Relaxed structures from a DFT study of these cases:
- a 2-atom Ni cluster on Al(111)
- a single Ni adatom on Al(111)
- a 3-atom Ni cluster on Al(111)
- a 4-atom Ni cluster on Al(111)
- a 5-atom Ni cluster on Al(111)
- a 6-atom Ni cluster on Al(111)

They can include metastable forms and reference structures, such as a clean host or a free molecule. Learned potentials proposed many of the starting structures, and made any amorphous part.

A slab (Al64Ni6), relaxed in RPBE with the first 32 atoms held:
70
Lattice="11.4993 0 0 5.7497 9.9587 0 0 0 25.8846" pbc="T T F"
Al 1.437 0.83 2.038
Al 4.313 0.83 2.038
Al 7.187 0.83 2.038
Al 10.062 0.83 2.038
Al 2.875 3.319 2.038
Al 5.75 3.319 2.038
Al 8.624 3.319 2.038
Al 11.499 3.319 2.038
Al 4.313 5.809 2.038
Al 7.187 5.809 2.038
Al 10.062 5.809 2.038
Al 12.936 5.809 2.038
Al 5.75 8.298 2.038
Al 8.625 8.298 2.038
Al 11.499 8.298 2.038
Al 14.374 8.298 2.038
Al 2.875 1.66 4.385
Al 5.75 1.66 4.385
Al 8.625 1.66 4.385
Al 11.499 1.66 4.385
Al 4.313 4.15 4.385
Al 7.187 4.15 4.385
Al 10.062 4.15 4.385
Al 12.936 4.15 4.385
Al 5.75 6.639 4.385
Al 8.625 6.639 4.385
Al 11.499 6.639 4.385
Al 14.374 6.639 4.385
Al 7.187 9.129 4.385
Al 10.062 9.129 4.385
Al 12.936 9.129 4.385
Al 15.812 9.129 4.385
Al 11.515 0.071 6.589
Al 7.265 7.418 6.62
Al 2.824 0.043 6.715
Al 5.722 0.009 6.706
Al 4.283 2.517 6.67
Al 10.04 2.575 6.69
Al 5.813 4.952 6.684
Al 11.491 5.025 6.728
Al 14.34 4.986 6.744
Al 4.319 7.471 6.675
Al 10.047 7.467 6.667
Al 14.364 9.937 6.743
Al 7.221 2.442 6.777
Al 12.946 2.529 6.829
Al 8.588 4.949 6.775
Al 12.935 7.49 6.765
Al 6.049 8.369 8.718
Al 10.264 1.025 8.853
Al 4.471 5.673 8.905
Al 4.101 0.986 9.025
Al 5.71 3.224 9
Al 11.161 8.362 9.024
Al 11.434 3.499 9.073
Al 9.845 5.756 9.095
Al 8.594 8.319 9.055
Al 6.872 0.649 9.23
Al 12.607 6.091 9.263
Al 14.941 8.341 9.266
Al 1.433 1.017 9.439
Al 8.5 3.031 9.445
Al 2.707 3.706 9.425
Al 7.149 5.733 9.428
Ni 8.759 0.531 10.547
Ni 5.371 7.092 10.548
Ni 12.992 8.356 10.457
Ni 14.484 6.244 10.61
Ni 16.901 9.635 10.555
Ni 15.135 8.378 11.673
